Relaxed structures: Fd-3m ZnGa2O4(111) on I4/m CsAgO(100)

2 cells of ZnGa2O4(111) on 1 of CsAgO(100), with [1-10] along [001]; the film is strained by +4.5% and −0.7% in the plane and −1.1% along its normal. The learned potential PET-MAD placed the film on the substrate, for up to three pairs of terminations. DFT then relaxed up to 6 Å on each side of the interface, with the rest of the substrate held and the rest of the film rigid, and the same atoms of each slab alone.

The interface (16 Ag, 16 Cs, 32 Ga, 80 O and 16 Zn atoms), relaxed in r2SCAN+rVV10:
160
Lattice="6.1491 0 0 0 10.1201 0 0 0 56" pbc="T T F"
Cs 3.074 5.047 7.163
O 6.148 5.064 7.65
Ag 0.003 3.601 9.064
Ag 6.145 6.527 9.058
Cs 3.076 1.958 10.487
O 6.145 2.19 10.538
O 6.148 7.931 10.536
Cs 3.073 8.154 10.486
Ag 6.146 3.618 11.986
Ag 6.145 6.508 11.989
Cs 0 10.115 12.376
O 3.069 10.111 12.627
O 6.143 5.063 13.435
Cs 3.075 5.066 13.539
Ag 3.075 1.444 14.085
Ag 3.075 8.665 14.095
O 3.075 2.894 15.529
Cs 0 3.06 15.533
Cs 0 7.061 15.546
O 3.075 7.226 15.55
Ag 3.075 1.455 16.984
Ag 3.075 8.676 16.994
Cs 3.075 5.054 17.54
O 0 5.05 17.705
O 3.075 0.011 18.434
Cs 0 0.006 18.599
Ag 0 6.505 19.145
Ag 0 3.605 19.155
Cs 3.075 2.001 20.606
O 0 2.166 20.61
O 0 7.954 20.589
Cs 3.075 8.12 20.593
Ag 0 6.515 22.044
Ag 0 3.616 22.054
Cs 0.016 0.026 22.555
O 3.073 10.107 22.725
O 0.008 5.068 23.507
Cs 3.088 5.053 23.835
Ag 3.108 1.424 24.186
Ag 3.136 8.698 24.201
Cs 0.049 7.196 25.448
O 3.164 2.857 25.623
O 3.219 7.278 25.667
Cs 6.13 3.115 25.818
Ag 2.898 1.488 27.094
Ag 2.914 8.649 27.122
O 2.45 0.013 28.477
Cs 5.622 6.92 29.182
Ga 2.569 0.122 30.242
Zn 5.649 1.773 31.19
O 1.195 0.881 31.274
O 3.955 0.876 31.257
O 2.576 8.712 31.323
O 5.649 3.586 31.416
O 0.896 6.034 31.406
O 4.248 6.036 31.411
Zn 2.571 6.777 31.411
O 2.574 3.504 31.486
O 5.65 8.601 31.518
Ga 1.016 4.351 32.356
Ga 4.132 4.351 32.356
Ga 2.572 1.915 32.539
Ga 5.649 6.864 32.504
Ga 0.995 9.411 32.513
Ga 4.155 9.41 32.51
O 2.578 0.164 33.455
O 5.65 5.195 33.504
O 5.649 0.096 33.587
O 1.197 2.772 33.647
O 3.952 2.77 33.644
O 2.574 5.114 33.583
O 0.892 7.861 33.671
O 4.26 7.862 33.672
Zn 5.649 1.979 34.275
Zn 2.576 6.933 34.288
Ga 2.575 3.636 34.845
Ga 5.65 8.661 34.881
Zn 2.575 0.23 35.471
Zn 5.65 5.268 35.454
O 2.58 2.096 36.123
O 1.199 4.41 36.106
O 3.951 4.405 36.105
O 5.654 7.156 36.123
O 0.877 9.466 36.105
O 4.273 9.47 36.106
O 5.652 1.97 36.21
O 2.578 7.03 36.21
Ga 5.652 0.265 37.241
Ga 1.038 2.795 37.24
Ga 4.112 2.793 37.241
Ga 2.578 5.325 37.241
Ga 1.038 7.854 37.241
Ga 4.113 7.855 37.24
O 2.575 3.619 38.272
O 5.649 8.679 38.272
O 0.88 1.179 38.376
O 4.277 1.183 38.377
O 5.648 3.493 38.358
O 1.203 6.243 38.377
O 3.954 6.239 38.376
O 2.574 8.553 38.358
Zn 2.578 0.3 38.993
Zn 5.652 5.36 38.993
Ga 5.651 1.952 39.617
Ga 2.577 7.012 39.617
Zn 2.576 3.602 40.239
Zn 5.651 8.662 40.239
O 5.654 0.409 40.875
O 0.877 2.719 40.856
O 4.273 2.723 40.857
O 2.58 5.469 40.875
O 1.199 7.783 40.857
O 3.951 7.779 40.856
O 2.578 0.283 40.962
O 5.652 5.343 40.962
Ga 1.038 1.107 41.993
Ga 4.113 1.109 41.992
Ga 5.652 3.638 41.992
Ga 1.038 6.168 41.992
Ga 4.112 6.167 41.993
Ga 2.578 8.698 41.992
O 5.649 1.932 43.023
O 2.575 6.992 43.023
O 2.574 1.806 43.109
O 0.88 4.553 43.128
O 4.277 4.557 43.129
O 5.648 6.866 43.109
O 1.203 9.617 43.129
O 3.954 9.613 43.128
Zn 2.578 3.68 43.817
Zn 5.653 8.742 43.754
Ga 2.577 0.343 44.376
Ga 5.652 5.305 44.368
Zn 5.652 2.033 44.977
Zn 2.579 6.985 44.959
O 0.887 6.195 45.547
O 1.17 1.091 45.562
O 3.984 1.09 45.56
O 5.652 3.866 45.639
O 4.269 6.195 45.551
O 2.577 8.857 45.659
O 2.577 3.726 45.752
O 5.653 8.788 45.877
Ga 5.653 7 46.602
Ga 1.121 9.712 46.724
Ga 4.034 9.71 46.721
Ga 2.577 2.126 46.939
Ga 1.056 4.582 46.87
Ga 4.098 4.579 46.87
O 2.58 0.357 47.716
O 2.579 5.383 47.744
O 5.651 5.503 47.713
O 1.156 2.962 47.861
O 3.996 2.961 47.864
O 5.655 0.301 47.994
Zn 5.652 2.259 48.098
O 0.959 8.108 48.08
O 4.199 8.108 48.085
Zn 2.578 7.126 48.151
Ga 5.653 8.829 48.822

The strained slab of Fd-3m ZnGa2O4(111) alone (32 Ga, 64 O and 16 Zn atoms), relaxed in r2SCAN+rVV10:
112
Lattice="6.1491 0 0 0 10.1201 0 0 0 32" pbc="T T F"
Ga 2.583 0.141 6.804
O 1.121 0.863 7.515
O 4.043 0.866 7.517
Zn 5.657 1.855 7.455
Zn 2.583 6.714 7.547
O 2.584 8.669 7.627
O 0.929 6.01 7.763
O 4.237 6.01 7.763
O 2.583 3.467 7.9
O 5.658 3.593 7.876
O 5.656 8.614 7.895
Ga 5.658 6.848 8.691
Ga 1.028 4.39 8.757
Ga 4.138 4.39 8.757
Ga 0.96 9.385 8.895
Ga 4.204 9.384 8.895
Ga 2.584 1.98 9.027
O 2.581 0.188 9.738
O 5.658 5.246 9.871
O 5.657 0.12 9.953
O 2.582 5.109 9.979
O 1.198 2.784 10.069
O 3.97 2.785 10.069
O 0.912 7.884 10.054
O 4.253 7.884 10.055
Zn 2.582 6.944 10.645
Zn 5.658 1.987 10.665
Ga 5.657 8.629 11.248
Ga 2.582 3.669 11.257
Zn 5.656 5.287 11.81
Zn 2.582 0.227 11.873
O 2.586 2.103 12.507
O 1.205 4.417 12.489
O 3.958 4.413 12.488
O 5.661 7.164 12.507
O 0.883 9.473 12.488
O 4.28 9.477 12.489
O 5.659 1.977 12.594
O 2.585 7.037 12.594
Ga 5.659 0.272 13.624
Ga 1.045 2.803 13.624
Ga 4.119 2.801 13.625
Ga 2.584 5.332 13.624
Ga 1.044 7.861 13.625
Ga 4.12 7.863 13.624
O 5.655 3.5 14.741
O 2.582 3.627 14.655
O 2.58 8.56 14.741
O 5.656 8.687 14.655
O 0.886 1.187 14.759
O 4.284 1.191 14.761
O 3.961 6.247 14.759
O 1.21 6.251 14.761
Zn 2.584 0.308 15.376
Zn 5.659 5.368 15.376
Ga 5.658 1.959 16
Ga 2.583 7.019 16
Zn 2.583 3.61 16.622
Zn 5.657 8.67 16.622
O 0.883 2.726 17.239
O 4.28 2.73 17.241
O 1.205 7.79 17.241
O 3.958 7.786 17.239
O 2.585 0.291 17.345
O 5.661 0.417 17.258
O 5.659 5.351 17.345
O 2.586 5.477 17.258
Ga 1.044 1.114 18.376
Ga 4.12 1.116 18.375
Ga 5.659 3.646 18.376
Ga 1.045 6.176 18.375
Ga 4.119 6.174 18.376
Ga 2.584 8.706 18.376
O 5.656 1.94 19.406
O 2.582 7 19.406
O 2.58 1.814 19.492
O 0.886 4.56 19.511
O 4.284 4.564 19.512
O 5.655 6.874 19.492
O 1.21 9.624 19.512
O 3.961 9.62 19.511
Zn 5.66 8.75 20.137
Zn 2.585 3.687 20.2
Ga 2.584 0.35 20.759
Ga 5.658 5.313 20.751
Zn 2.586 6.992 21.342
Zn 5.658 2.04 21.36
O 1.177 1.099 21.945
O 3.991 1.098 21.943
O 0.894 6.202 21.93
O 4.276 6.202 21.934
O 5.658 3.874 22.023
O 2.583 8.865 22.043
O 2.584 3.734 22.135
O 5.66 8.796 22.26
Ga 5.66 7.007 22.986
Ga 1.127 9.72 23.108
Ga 4.041 9.718 23.104
Ga 2.584 2.134 23.322
Ga 1.063 4.589 23.253
Ga 4.105 4.587 23.253
O 2.587 0.365 24.099
O 2.585 5.391 24.127
O 5.658 5.51 24.096
O 1.163 2.97 24.244
O 4.003 2.968 24.247
O 5.662 0.309 24.377
Zn 5.659 2.267 24.481
Zn 2.585 7.134 24.534
O 0.966 8.115 24.463
O 4.205 8.116 24.468
Ga 5.66 8.836 25.206
